Relaxed structures from a DFT study of Mo(C6H6)2 adsorbed on α-cristobalite SiO2(101) with 2.4 OSiMe3 and 2.4 OH per nm²

They can include metastable forms and reference structures, such as a clean host or a free molecule. Learned potentials proposed many of the starting structures, and made any amorphous part.

A slab (C24H60MoO64Si36), relaxed in r2SCAN+rVV10 with the first 40 atoms held:
185
Lattice="12.8567 0 0 -2.0524 12.6918 0 0 0 33" pbc="T T F"
H 7.08 2.814 5
H 3.353 5.987 5
H -0.375 9.16 5
H 8.755 12.333 5
H 1.73 0.184 5.474
H 10.859 3.357 5.474
H 7.132 6.53 5.474
H 3.405 9.703 5.474
O 5.86 1.102 6.332
O 2.133 4.275 6.332
O 11.262 7.448 6.332
O 7.535 10.621 6.332
Si 6.589 2.542 6.355
Si 2.862 5.715 6.355
Si -0.866 8.888 6.355
Si 8.264 12.061 6.355
Si 2.254 0.294 6.843
O 9.267 0.518 6.773
Si 11.383 3.467 6.843
O 5.539 3.691 6.773
Si 7.656 6.64 6.843
O 1.812 6.864 6.773
Si 3.929 9.813 6.843
O 10.941 10.037 6.773
O 0 2.816 6.898
O 9.129 5.989 6.898
O 5.402 9.162 6.898
O 1.675 12.335 6.898
Si 5.232 0.017 7.345
O 2.383 1.84 7.29
Si 1.505 3.19 7.345
O 11.512 5.013 7.29
Si 10.634 6.363 7.345
O 7.785 8.186 7.29
Si 6.907 9.536 7.345
O 4.058 11.358 7.29
O 7.806 2.577 7.414
O 4.078 5.75 7.414
O 0.351 8.923 7.414
O 9.48 12.096 7.414
Si 9.103 1.722 7.834
Si 5.376 4.891 7.849
Si 1.649 8.069 7.84
O 10.41 2.671 7.867
O 6.681 5.845 7.866
O 2.957 9.016 7.865
Si 10.778 11.235 7.853
O -0.774 12.19 7.865
O 5.287 0.632 8.836
O 1.524 3.806 8.847
O 10.674 6.996 8.83
O 6.936 10.146 8.849
O 8.876 1.119 9.307
O 5.181 4.298 9.338
O 1.429 7.488 9.326
O 10.584 10.643 9.344
O 9.56 5.092 10.224
O 2.09 11.427 10.239
Si 4.819 0.202 10.318
O 0.445 1.908 10.285
Si 1.094 3.386 10.348
Si 10.221 6.567 10.318
O 5.844 8.244 10.274
Si 6.49 9.725 10.344
O 11.074 0.565 10.671
O 3.611 6.935 10.704
Si 9.583 1.17 10.752
O 3.715 1.253 10.844
O 7.349 3.76 10.774
Si 5.842 4.333 10.814
Si 2.118 7.538 10.783
O -0.124 10.099 10.803
Si -1.629 10.684 10.829
O -0.004 4.412 10.946
O 9.119 7.605 10.876
O 5.384 10.755 10.92
O 6.073 0.244 11.331
Si 12.533 0.894 11.289
O 9.688 2.687 11.31
O 2.37 3.44 11.336
Si 8.858 4.072 11.269
O 11.491 6.608 11.309
Si 5.086 7.237 11.29
Si 1.376 10.436 11.308
O 5.904 5.847 11.392
O 2.203 9.046 11.371
O 7.741 9.772 11.361
O -1.551 12.202 11.391
O 8.69 0.277 11.744
Si 3.603 2.523 11.838
O 4.955 3.412 11.796
O 1.239 6.625 11.769
O 10.325 9.78 11.813
Si 5.292 12.08 11.848
Si -0.114 5.746 11.858
Si 8.986 8.876 11.874
O 12.445 1.502 12.79
O 8.924 4.661 12.778
O 5.042 7.837 12.799
O 1.42 11.072 12.801
H 12.065 2.378 12.907
H 4.655 8.708 12.931
H 1.08 11.964 12.929
H 8.431 5.462 12.978
O 3.349 1.963 13.323
O -0.322 5.369 13.407
O 8.744 8.349 13.365
O 5.132 11.685 13.398
H -0.023 8.464 13.547
H 7.567 2.158 13.672
H 11.133 8.145 13.894
H 5.9 1.654 13.96
H 6.741 6.095 14.17
H 6.414 9.885 14.216
H 9.841 0.554 14.258
C -0.715 8.073 14.299
C 6.906 1.654 14.382
H 0.914 3.571 14.436
H 3.841 4.893 14.41
H 2.194 6.803 14.593
H 5.22 3.839 14.702
Si 5.453 12.621 14.748
Si -0.222 6.341 14.764
Si 8.032 8.103 14.841
Si 3.14 2.549 14.868
C 4.204 4.068 15.029
H 8.232 5.598 15.014
C 7.439 6.347 14.974
C 9.339 0.026 15.071
H 0.777 1.926 15.057
C 6.575 9.234 15.075
C 1.332 2.862 15.151
H -0.651 8.738 15.164
H 5.657 8.667 15.235
H 7.767 11.746 15.183
H 6.894 2.253 15.296
C 1.533 6.428 15.379
H 10.493 5.474 15.642
H 1.92 5.469 15.718
H 3.213 0.258 15.789
H 6.875 6.265 15.91
H 6.738 9.87 15.945
H 3.488 11.645 15.874
H 9.518 0.594 15.99
C 11.52 5.527 16.012
H 4.749 1.079 16.068
C 3.67 1.217 16.05
H 4.264 4.42 16.063
H 9.634 9.506 16.099
H 1.167 3.253 16.159
H 11.853 4.502 16.193
H 1.591 7.129 16.218
H 10.131 7.815 16.169
C 9.269 8.479 16.18
C 4.52 11.85 16.162
H 7.008 4.055 16.515
H 4.964 10.906 16.478
H 4.483 6.738 16.599
H 11.514 6.052 16.97
H 4.503 12.517 17.028
H 3.344 1.466 17.064
H 8.778 8.376 17.152
C 7.049 4.069 17.597
H 8.643 5.541 17.678
C 4.564 6.739 17.681
H 6.166 8.204 17.733
H 5.452 2.618 17.838
H 2.992 5.268 17.963
C 6.164 3.258 18.347
C 7.971 4.917 18.256
C 5.516 7.569 18.323
C 3.719 5.905 18.453
Mo 5.878 5.422 19.02
C 8.009 4.954 19.671
C 5.622 7.567 19.736
C 6.2 3.295 19.763
C 3.822 5.903 19.866
H 8.706 5.611 20.178
H 6.357 8.194 20.226
H 5.516 2.684 20.34
C 7.124 4.143 20.424
H 3.183 5.257 20.455
C 4.773 6.735 20.507
H 7.143 4.183 21.507
H 4.86 6.725 21.587

A slab (C24H60MoO64Si36), relaxed in r2SCAN+rVV10 with the first 40 atoms held:
185
Lattice="12.8567 0 0 -2.0524 12.6918 0 0 0 33" pbc="T T F"
H 7.08 2.814 5
H 3.353 5.987 5
H -0.375 9.16 5
H 8.755 12.333 5
H 1.73 0.184 5.474
H 10.859 3.357 5.474
H 7.132 6.53 5.474
H 3.405 9.703 5.474
O 5.86 1.102 6.332
O 2.133 4.275 6.332
O 11.262 7.448 6.332
O 7.535 10.621 6.332
Si 6.589 2.542 6.355
Si 2.862 5.715 6.355
Si -0.866 8.888 6.355
Si 8.264 12.061 6.355
Si 2.254 0.294 6.843
O 9.267 0.518 6.773
Si 11.383 3.467 6.843
O 5.539 3.691 6.773
Si 7.656 6.64 6.843
O 1.812 6.864 6.773
Si 3.929 9.813 6.843
O 10.941 10.037 6.773
O 0 2.816 6.898
O 9.129 5.989 6.898
O 5.402 9.162 6.898
O 1.675 12.335 6.898
Si 5.232 0.017 7.345
O 2.383 1.84 7.29
Si 1.505 3.19 7.345
O 11.512 5.013 7.29
Si 10.634 6.363 7.345
O 7.785 8.186 7.29
Si 6.907 9.536 7.345
O 4.058 11.358 7.29
O 7.806 2.577 7.414
O 4.078 5.75 7.414
O 0.351 8.923 7.414
O 9.48 12.096 7.414
Si 9.102 1.722 7.841
Si 5.376 4.89 7.85
Si 1.649 8.068 7.841
Si 10.779 11.238 7.846
O 10.411 2.669 7.866
O 6.681 5.844 7.865
O 2.957 9.016 7.864
O -0.773 12.191 7.865
O 5.279 0.643 8.834
O 1.527 3.807 8.844
O 10.668 6.98 8.841
O 6.939 10.144 8.848
O 8.875 1.14 9.326
O 5.182 4.293 9.337
O 1.436 7.488 9.328
O 10.587 10.638 9.33
O 2.239 11.359 10.242
Si 4.904 0.161 10.327
O 0.544 1.842 10.271
Si 1.155 3.336 10.343
O 9.669 5.011 10.254
Si 10.294 6.5 10.336
O 5.967 8.183 10.29
Si 6.575 9.678 10.353
O 11.117 0.602 10.597
O 3.675 6.963 10.627
O 7.387 3.768 10.712
O -0.047 10.14 10.694
Si 9.613 1.153 10.761
Si 5.867 4.303 10.802
Si 2.166 7.505 10.767
Si -1.57 10.657 10.787
O 3.779 1.137 10.947
O 0.05 4.319 10.995
O 9.176 7.477 10.972
O 5.467 10.662 10.999
O 6.212 0.221 11.266
Si 12.568 0.866 11.261
O 2.463 3.393 11.282
Si 8.871 4.05 11.29
O 11.604 6.564 11.273
Si 5.131 7.213 11.284
O 7.883 9.738 11.296
Si 1.434 10.411 11.284
O 9.659 2.643 11.4
O 5.901 5.801 11.418
O 2.203 8.995 11.407
O -1.561 12.153 11.406
O 1.349 6.525 11.743
O 8.805 0.179 11.752
O 5.026 3.33 11.772
O 10.463 9.665 11.75
Si 3.658 2.471 11.857
Si -0.027 5.687 11.86
Si 9.089 8.824 11.865
Si 5.377 12.031 11.861
O 12.445 1.482 12.754
O 8.852 4.695 12.782
O 5.036 7.827 12.782
O 1.418 11.066 12.771
H 12.054 2.355 12.853
H 8.444 5.562 12.88
H 4.647 8.7 12.89
H 1.071 11.959 12.867
O 3.349 2 13.364
O -0.249 5.341 13.411
O 8.835 8.403 13.399
O 5.14 11.681 13.41
H 7.381 2.014 13.506
H 0.193 8.306 13.547
H 5.662 1.703 13.747
H 11.295 8.239 13.719
H 8.812 11.521 13.68
H 3.365 5.053 13.897
C 6.637 1.658 14.226
C -0.622 8.049 14.232
H 10.368 10.862 14.19
H 0.687 3.454 14.411
H 4.894 4.35 14.442
H 6.182 9.891 14.426
C 9.321 10.978 14.482
C 3.832 4.453 14.684
Si 3.048 2.771 14.819
Si -0.412 6.281 14.781
Si 8.575 9.298 14.789
Si 5.032 12.634 14.778
H 9.487 0.496 14.982
H 0.812 1.778 14.95
H 6.39 8.236 14.992
H 6.643 2.364 15.059
C 1.21 2.785 15.093
H 10.112 5.547 15.059
H -0.543 8.74 15.075
C 6.746 9.263 15.115
H 1.975 6.671 15.291
H 2.832 11.668 15.347
H 9.292 11.606 15.373
C 8.722 0.093 15.65
H 3.763 5.012 15.617
C 11.015 5.495 15.671
H 7.872 5.766 15.725
H 11.246 4.436 15.818
C 1.121 6.26 15.834
C 3.797 11.751 15.85
H 4.159 10.736 16.038
H 0.981 3.092 16.117
H 6.521 9.578 16.137
H 7.037 11.85 16.07
H 3.4 0.754 16.201
C 3.767 1.783 16.218
H 4.854 1.764 16.232
H 1.393 5.273 16.204
H 10.455 8.366 16.158
C 9.383 8.513 16.267
H 8.696 3.517 16.409
H 8.599 0.804 16.472
C 7.332 5.201 16.476
H 8.923 7.559 16.531
H 10.796 5.929 16.646
H 0.943 6.905 16.7
H 5.819 6.729 16.778
H 3.645 12.24 16.813
C 7.796 3.92 16.859
C 6.167 5.745 17.069
H 9.225 9.188 17.116
H 3.434 2.233 17.158
C 7.082 3.172 17.83
C 5.452 4.998 18.037
H 7.437 2.195 18.137
C 5.908 3.711 18.416
H 4.563 5.415 18.497
H 10.082 7 18.511
Mo 7.602 5.178 18.753
H 5.369 3.143 19.165
C 9.417 6.501 19.205
H 10.585 4.673 19.276
H 8.031 8.169 19.314
C 9.704 5.186 19.643
C 8.256 7.168 19.665
C 8.833 4.54 20.555
C 7.383 6.523 20.574
H 9.044 3.53 20.884
H 6.489 7.027 20.92
C 7.675 5.21 21.022
H 7 4.711 21.707

A slab (C24H60MoO64Si36), relaxed in r2SCAN+rVV10 with the first 40 atoms held:
185
Lattice="12.8567 0 0 -2.0524 12.6918 0 0 0 33" pbc="T T F"
H 7.08 2.814 5
H 3.353 5.987 5
H -0.375 9.16 5
H 8.755 12.333 5
H 1.73 0.184 5.474
H 10.859 3.357 5.474
H 7.132 6.53 5.474
H 3.405 9.703 5.474
O 5.86 1.102 6.332
O 2.133 4.275 6.332
O 11.262 7.448 6.332
O 7.535 10.621 6.332
Si 6.589 2.542 6.355
Si 2.862 5.715 6.355
Si -0.866 8.888 6.355
Si 8.264 12.061 6.355
Si 2.254 0.294 6.843
O 9.267 0.518 6.773
Si 11.383 3.467 6.843
O 5.539 3.691 6.773
Si 7.656 6.64 6.843
O 1.812 6.864 6.773
Si 3.929 9.813 6.843
O 10.941 10.037 6.773
O 0 2.816 6.898
O 9.129 5.989 6.898
O 5.402 9.162 6.898
O 1.675 12.335 6.898
Si 5.232 0.017 7.345
O 2.383 1.84 7.29
Si 1.505 3.19 7.345
O 11.512 5.013 7.29
Si 10.634 6.363 7.345
O 7.785 8.186 7.29
Si 6.907 9.536 7.345
O 4.058 11.358 7.29
O 7.806 2.577 7.414
O 4.078 5.75 7.414
O 0.351 8.923 7.414
O 9.48 12.096 7.414
Si 9.104 1.721 7.836
Si 5.377 4.892 7.845
Si 1.648 8.069 7.838
O 10.41 2.671 7.866
O 6.681 5.845 7.866
O 2.957 9.015 7.865
Si 10.778 11.234 7.855
O -0.774 12.191 7.866
O 5.281 0.636 8.834
O 10.671 7.006 8.827
O 6.942 10.151 8.845
O 1.519 3.791 8.857
O 8.886 1.115 9.309
O 5.183 4.294 9.33
O 1.427 7.484 9.322
O 10.59 10.637 9.345
O 9.629 5.063 10.214
O 2.115 11.41 10.235
Si 4.836 0.188 10.318
O 0.487 1.89 10.332
Si 10.254 6.552 10.318
O 5.876 8.224 10.25
Si 6.509 9.708 10.337
Si 1.13 3.371 10.371
O 11.097 0.563 10.66
O 7.388 3.773 10.715
O 3.635 6.928 10.654
Si 9.6 1.151 10.753
Si 5.876 4.325 10.789
Si 2.142 7.527 10.766
O -0.108 10.089 10.792
Si -1.618 10.662 10.83
O 3.731 1.221 10.877
O 9.137 7.555 10.913
O 5.398 10.722 10.929
O 0.035 4.384 11.002
Si 8.888 4.06 11.249
O 6.109 0.234 11.306
Si 12.548 0.872 11.31
O 9.693 2.663 11.324
O 2.427 3.431 11.334
O 11.544 6.608 11.28
Si 5.103 7.222 11.26
O 7.769 9.749 11.342
Si 1.393 10.421 11.3
O 5.921 5.835 11.379
O 2.222 9.032 11.362
O -1.55 12.173 11.411
O 8.721 0.238 11.741
Si 3.658 2.513 11.846
O 5.02 3.381 11.771
O 1.287 6.605 11.765
O 10.345 9.741 11.808
Si 5.31 12.059 11.841
Si -0.078 5.748 11.869
Si 8.998 8.85 11.882
O 12.435 1.454 12.821
O 8.928 4.663 12.753
O 5.035 7.826 12.765
O 1.435 11.05 12.795
H 12.112 2.352 12.943
H 8.471 5.492 12.922
H 4.627 8.688 12.893
H 1.088 11.938 12.932
O 3.445 1.996 13.352
O -0.31 5.434 13.428
O 8.728 8.353 13.38
O 5.117 11.673 13.388
H -0.019 8.532 13.474
H 7.728 2.101 13.68
H 11.156 8.208 13.896
H 6.035 1.738 14.023
H 3.988 4.978 14.135
H 1.056 3.729 14.315
H 6.891 5.988 14.313
C -0.677 8.155 14.263
H 6.294 9.764 14.306
H 9.89 0.444 14.385
C 7.051 1.655 14.413
H 2.272 6.851 14.468
H 5.342 3.991 14.686
Si 3.247 2.707 14.85
Si -0.15 6.44 14.755
Si 5.466 12.574 14.752
H 0.897 2.086 14.944
C 4.299 4.247 14.885
Si 8.061 8.093 14.874
H 8.476 5.605 15.028
H 7.698 11.489 14.996
C 1.438 3.027 15.058
C 7.63 6.292 15.063
H -0.585 8.846 15.105
C 6.492 9.066 15.119
C 7.296 12.499 15.09
H 5.635 8.395 15.195
H 7.117 2.261 15.322
C 1.626 6.556 15.3
H 2.011 5.627 15.717
H 10.087 12.432 15.678
H 10.612 5.606 15.784
H 3.404 11.757 15.816
H 4.255 4.739 15.86
H 3.337 0.521 15.995
H 7.146 6.16 16.036
H 6.554 9.642 16.044
H 9.582 0.154 16.101
C 3.799 1.5 16.148
H 1.212 3.415 16.054
C 11.66 5.663 16.083
H 1.712 7.33 16.069
H 10.217 8.036 16.132
H 9.536 9.669 16.116
C 4.448 11.835 16.124
H 4.879 1.373 16.172
C 9.289 8.604 16.177
H 12.008 4.644 16.269
H 11.167 1.911 16.434
H 4.792 10.832 16.381
C 12.52 0.219 16.572
C 11.966 1.449 17.003
H 11.716 6.215 17.025
H -0.929 11.359 16.99
H 4.485 12.446 17.029
H 3.476 1.853 17.132
H 8.838 8.429 17.158
C -1.343 12.308 17.312
H 7.706 10.647 17.716
C 12.467 2.084 18.166
H 8.766 0.129 18.444
C 1.207 0.246 18.48
H 12.039 3.024 18.497
C 8.082 11.143 18.603
Mo 9.767 12.67 18.734
C 0.661 1.484 18.904
H 9.585 9.63 19.021
C 7.522 12.378 19.013
H -0.048 12.474 19.049
C 9.146 10.567 19.342
H 1.034 1.961 19.802
C 10.082 0.35 20.157
H 9.663 1.301 20.462
C 9.648 11.227 20.49
C 9.092 12.465 20.897
H 10.47 10.794 21.047
H 11.54 0.284 21.767

A slab (C24H60MoO64Si36), relaxed in r2SCAN+rVV10 with the first 40 atoms held:
185
Lattice="12.8567 0 0 -2.0524 12.6918 0 0 0 33" pbc="T T F"
H 7.08 2.814 5
H 3.353 5.987 5
H -0.375 9.16 5
H 8.755 12.333 5
H 1.73 0.184 5.474
H 10.859 3.357 5.474
H 7.132 6.53 5.474
H 3.405 9.703 5.474
O 5.86 1.102 6.332
O 2.133 4.275 6.332
O 11.262 7.448 6.332
O 7.535 10.621 6.332
Si 6.589 2.542 6.355
Si 2.862 5.715 6.355
Si -0.866 8.888 6.355
Si 8.264 12.061 6.355
Si 2.254 0.294 6.843
O 9.267 0.518 6.773
Si 11.383 3.467 6.843
O 5.539 3.691 6.773
Si 7.656 6.64 6.843
O 1.812 6.864 6.773
Si 3.929 9.813 6.843
O 10.941 10.037 6.773
O 0 2.816 6.898
O 9.129 5.989 6.898
O 5.402 9.162 6.898
O 1.675 12.335 6.898
Si 5.232 0.017 7.345
O 2.383 1.84 7.29
Si 1.505 3.19 7.345
O 11.512 5.013 7.29
Si 10.634 6.363 7.345
O 7.785 8.186 7.29
Si 6.907 9.536 7.345
O 4.058 11.358 7.29
O 7.806 2.577 7.414
O 4.078 5.75 7.414
O 0.351 8.923 7.414
O 9.48 12.096 7.414
Si 9.104 1.722 7.836
Si 5.376 4.892 7.845
Si 1.649 8.069 7.839
O 10.41 2.672 7.866
O 6.682 5.844 7.866
O 2.957 9.016 7.865
Si 10.778 11.235 7.853
O -0.774 12.19 7.865
O 5.28 0.633 8.838
O 10.666 6.99 8.835
O 6.942 10.153 8.842
O 1.513 3.802 8.852
O 8.887 1.122 9.313
O 5.175 4.295 9.33
O 1.435 7.484 9.323
O 10.588 10.64 9.343
O 5.934 8.184 10.246
O 2.145 11.378 10.218
Si 4.857 0.159 10.321
O 0.507 1.873 10.299
O 9.65 5.042 10.255
Si 10.273 6.534 10.332
Si 6.533 9.683 10.331
Si 1.139 3.357 10.363
O 3.661 6.946 10.644
O 11.108 0.579 10.654
O 7.388 3.767 10.69
Si 9.601 1.138 10.757
Si 5.873 4.308 10.787
Si 2.159 7.516 10.764
O -0.096 10.094 10.765
Si -1.605 10.664 10.82
O 3.748 1.17 10.914
O 9.165 7.536 10.944
O 5.401 10.664 10.938
O 0.044 4.347 11.031
O 6.137 0.19 11.301
Si 12.564 0.875 11.295
O 2.449 3.408 11.305
Si 8.872 4.045 11.269
O 11.579 6.59 11.274
Si 5.129 7.214 11.263
O 7.807 9.751 11.314
Si 1.402 10.41 11.29
O 9.663 2.64 11.366
O 5.911 5.808 11.401
O 2.212 9.013 11.381
O -1.541 12.173 11.407
O 8.746 0.179 11.719
O 1.325 6.56 11.75
Si 3.663 2.487 11.847
O 5.032 3.342 11.763
O 10.374 9.736 11.804
Si 5.332 12.007 11.842
Si -0.053 5.727 11.876
Si 9.023 8.853 11.882
O 12.472 1.481 12.797
O 8.86 4.648 12.775
O 5.065 7.836 12.759
O 1.435 11.061 12.776
H 12.073 2.349 12.911
H 8.423 5.493 12.917
H 4.705 8.721 12.876
H 1.071 11.944 12.896
H 0.014 8.53 13.323
O 3.413 2.009 13.362
O -0.28 5.45 13.447
O 8.731 8.389 13.382
O 5.16 11.617 13.391
H 7.638 2.047 13.496
H 5.952 1.628 13.817
H 11.216 8.245 13.851
H 3.943 5.011 14.075
C 6.958 1.624 14.241
C -0.6 8.205 14.167
H 9.895 0.282 14.297
H 0.992 3.688 14.403
H 2.357 6.891 14.364
H 6.36 9.856 14.453
H 5.318 4.022 14.564
H 7.106 6.034 14.68
Si -0.066 6.514 14.723
Si 5.436 12.598 14.723
C 4.289 4.289 14.819
Si 3.251 2.74 14.852
Si 8.183 8.232 14.936
H 8.834 5.822 15.013
H -0.458 8.942 14.961
H 0.91 2.07 15.1
H 6.973 2.29 15.104
C 1.439 3.026 15.145
H 5.727 8.358 15.125
C 7.25 12.614 15.142
C 1.724 6.626 15.214
C 6.546 9.075 15.189
C 7.953 6.415 15.261
H 7.628 11.631 15.426
H 2.103 5.702 15.647
H 9.721 9.994 15.744
H 4.299 4.796 15.787
H 3.37 11.801 15.814
H 10.726 5.82 15.94
H 9.472 0.6 15.982
H 1.836 7.416 15.963
H 3.423 0.585 16.057
H 1.271 3.459 16.134
H 9.094 3.827 16.076
C 11.796 5.847 16.146
H 10.363 8.403 16.142
C 9.447 8.989 16.079
C 4.418 11.886 16.106
H 4.947 1.473 16.165
C 3.864 1.579 16.166
H 6.521 9.536 16.179
H 7.727 6.232 16.316
H -0.747 4.829 16.39
H 4.771 10.889 16.37
H 6.686 3.945 16.74
C 8.757 3.33 16.978
H -0.908 6.462 17.038
H 4.475 12.514 17
H 3.568 1.959 17.148
H 9.033 9.079 17.087
C 7.389 3.386 17.349
H 10.726 2.588 17.506
C 9.679 2.619 17.784
H 9.624 6.818 17.99
C 6.942 2.72 18.518
H 7.229 6.857 18.714
H 5.898 2.767 18.802
C 9.323 6.304 18.893
C 9.235 1.959 18.957
Mo 8.618 4.146 19.101
C 7.866 2.006 19.321
H 11.318 5.568 19.334
C 7.967 6.322 19.302
H 9.943 1.423 19.578
C 10.284 5.595 19.657
H 7.529 1.508 20.222
C 7.569 5.629 20.472
C 9.888 4.908 20.831
H 6.53 5.633 20.778
C 8.531 4.923 21.237
H 10.62 4.357 21.409
H 8.227 4.383 22.127
